Relaxed structures: P6/mmm NbAu2(10-10) on P63/mmc Ti2AlC(0001)

2 cells of NbAu2(10-10) on 3 of Ti2AlC(0001), with [1-21-3] along [1-100]; the film is strained by −1.6% and −3.3% in the plane and +2.2% along its normal. The learned potential PET-MAD placed the film on the substrate, for up to three pairs of terminations. DFT then relaxed up to 6 Å on each side of the interface, with the rest of the substrate held and the rest of the film rigid, and the same atoms of each slab alone.

The interface (6 Al, 12 Au, 6 C, 6 Nb and 12 Ti atoms), relaxed in r2SCAN+rVV10:
42
Lattice="0 5.2862 0 -4.578 -2.6431 0 0 0 38.4" pbc="T T F"
Al -4.572 -0.883 6.983
Al -3.046 1.76 6.983
Al -1.52 4.403 6.983
Ti -4.577 0.881 9.216
Ti -1.525 0.881 9.216
Ti -3.051 3.524 9.216
C -3.051 -0.001 10.379
C -4.577 2.642 10.379
C -1.525 2.642 10.379
Ti -4.577 -0.881 11.525
Ti -3.051 1.762 11.525
Ti -1.525 4.405 11.525
Al -3.052 -1.762 13.774
Al -1.526 0.881 13.774
Al 0 3.524 13.774
Ti -1.521 -0.872 16.038
Ti -3.049 1.758 16.043
Ti -0.004 1.759 16.033
C -3.038 0.009 17.19
C -0.017 0.004 17.212
C -1.516 2.633 17.18
Ti -3.057 -1.755 18.258
Ti -0.004 3.515 18.301
Ti -1.518 0.892 18.399
Au -4.035 -0.642 20.482
Au -1.682 3.409 20.49
Nb -1.712 0.722 21.808
Nb -3.987 2.033 21.752
Au -3.993 -0.609 23.184
Au -1.703 3.359 23.192
Au -0.561 0.056 24.565
Au -2.852 1.375 24.561
Nb -2.85 -1.267 25.921
Nb -0.561 2.698 25.921
Au -0.562 0.053 27.266
Au -2.851 1.375 27.266
Au -3.992 -0.609 28.647
Au -1.703 3.356 28.647
Nb -1.702 0.713 30.008
Nb -3.991 2.035 30.008
Au -3.99 -0.611 31.404
Au -1.701 3.354 31.404

The strained slab of P6/mmm NbAu2(10-10) alone (12 Au and 6 Nb atoms), relaxed in r2SCAN+rVV10:
18
Lattice="0 5.2862 0 -4.578 -2.6431 0 0 0 24" pbc="T T F"
Au -3.966 -0.608 6.465
Au -1.677 3.356 6.464
Nb -1.681 0.717 7.903
Nb -3.971 2.038 7.902
Au -3.971 -0.605 9.24
Au -1.682 3.36 9.239
Au -0.539 0.056 10.643
Au -2.828 1.379 10.643
Nb -2.828 -1.265 12.005
Nb -0.539 2.7 12.005
Au -0.54 0.055 13.349
Au -2.829 1.377 13.349
Au -3.97 -0.607 14.73
Au -1.681 3.358 14.73
Nb -1.681 0.715 16.091
Nb -3.97 2.037 16.091
Au -3.969 -0.609 17.488
Au -1.68 3.356 17.488

The interface (6 Al, 12 Au, 6 C, 6 Nb and 12 Ti atoms), relaxed in r2SCAN+rVV10:
42
Lattice="0 5.2862 0 -4.578 -2.6431 0 0 0 38.4" pbc="T T F"
Al -4.572 -0.883 6.982
Al -3.046 1.76 6.982
Al -1.52 4.403 6.982
Ti -4.577 0.881 9.215
Ti -1.525 0.881 9.215
Ti -3.051 3.524 9.215
C -3.051 -0.001 10.378
C -4.577 2.642 10.378
C -1.525 2.642 10.378
Ti -4.577 -0.881 11.524
Ti -3.051 1.762 11.524
Ti -1.525 4.405 11.524
Al -3.052 -1.762 13.773
Al -1.526 0.881 13.773
Al 0 3.524 13.773
Ti -3.064 1.765 16.036
Ti -1.532 4.391 16.049
Ti -0.004 1.762 16.056
C -3.081 -0.017 17.189
C -4.568 2.636 17.154
C -1.543 2.657 17.205
Ti -1.553 0.867 18.266
Ti -4.576 0.904 18.398
Ti -3.058 3.509 18.437
Nb -0.52 0.051 20.673
Nb -2.815 1.378 20.68
Au -2.81 -1.274 21.69
Au -0.518 2.695 21.663
Au -1.663 0.712 23.27
Au -3.957 2.027 23.271
Nb -3.954 -0.615 24.547
Nb -1.67 3.352 24.548
Au -1.669 0.706 25.957
Au -3.958 2.028 25.957
Au -2.812 -1.277 27.309
Au -0.523 2.688 27.309
Nb -0.517 0.048 28.704
Nb -2.806 1.369 28.704
Au -2.811 -1.278 30.017
Au -0.521 2.687 30.017
Au -1.674 0.709 31.437
Au -3.963 2.031 31.437

The strained slab of P6/mmm NbAu2(10-10) alone (12 Au and 6 Nb atoms), relaxed in r2SCAN+rVV10:
18
Lattice="0 5.2862 0 -4.578 -2.6431 0 0 0 24" pbc="T T F"
Nb -0.553 0.019 6.612
Nb -2.843 1.341 6.612
Au -2.843 -1.303 7.576
Au -0.554 2.662 7.576
Au -1.699 0.68 9.17
Au -3.988 2.002 9.17
Nb -3.988 -0.642 10.48
Nb -1.699 3.323 10.48
Au -1.7 0.68 11.869
Au -3.989 2.001 11.869
Au -2.844 -1.303 13.22
Au -0.554 2.661 13.22
Nb -0.549 0.021 14.616
Nb -2.838 1.343 14.616
Au -2.842 -1.304 15.929
Au -0.553 2.661 15.929
Au -1.706 0.683 17.349
Au -3.995 2.004 17.349

The interface (6 Al, 12 Au, 6 C, 6 Nb and 12 Ti atoms), relaxed in r2SCAN+rVV10:
42
Lattice="0 5.2862 0 -4.578 -2.6431 0 0 0 38.4" pbc="T T F"
Al -4.572 -0.883 7.111
Al -3.046 1.76 7.111
Al -1.52 4.403 7.111
Ti -4.577 0.881 9.344
Ti -1.525 0.881 9.344
Ti -3.051 3.524 9.344
C -3.051 -0.001 10.507
C -4.577 2.642 10.507
C -1.525 2.642 10.507
Ti -4.577 -0.881 11.653
Ti -3.051 1.762 11.653
Ti -1.525 4.405 11.653
Al -3.052 -1.762 13.902
Al -1.526 0.881 13.902
Al 0 3.524 13.902
Ti -4.576 -0.882 16.146
Ti -1.522 -0.873 16.165
Ti -3.056 1.756 16.166
C -3.049 0.022 17.334
C -1.509 2.634 17.279
C -0.018 5.275 17.336
Ti -3.068 -1.751 18.371
Ti -1.503 0.921 18.497
Ti -0.023 3.485 18.493
Au -4.234 -1.061 20.595
Au -1.925 2.894 20.601
Au -0.783 -0.413 22.046
Au -3.069 0.915 22.044
Nb -3.075 -1.728 23.295
Nb -0.78 2.233 23.462
Au -0.781 -0.41 24.766
Au -3.069 0.912 24.765
Au -4.216 -1.069 26.154
Au -1.927 2.895 26.154
Nb -1.923 0.252 27.497
Nb -4.213 1.574 27.497
Au -4.212 -1.067 28.833
Au -1.923 2.897 28.833
Au -0.776 -0.405 30.457
Au -3.065 0.917 30.457
Nb -3.062 -1.727 31.367
Nb -0.773 2.238 31.367

The strained slab of P6/mmm NbAu2(10-10) alone (12 Au and 6 Nb atoms), relaxed in r2SCAN+rVV10:
18
Lattice="0 5.2862 0 -4.578 -2.6431 0 0 0 24" pbc="T T F"
Au -3.054 -1.734 6.671
Au -0.765 2.231 6.672
Au -0.771 -0.409 7.873
Au -3.06 0.912 7.873
Nb -3.064 -1.729 9.37
Nb -0.774 2.235 9.372
Au -0.775 -0.408 10.672
Au -3.064 0.913 10.672
Au -4.212 -1.067 12.097
Au -1.923 2.897 12.097
Nb -1.919 0.254 13.441
Nb -4.208 1.576 13.441
Au -4.208 -1.065 14.776
Au -1.919 2.899 14.776
Au -0.771 -0.403 16.401
Au -3.06 0.919 16.401
Nb -3.057 -1.725 17.31
Nb -0.768 2.24 17.31
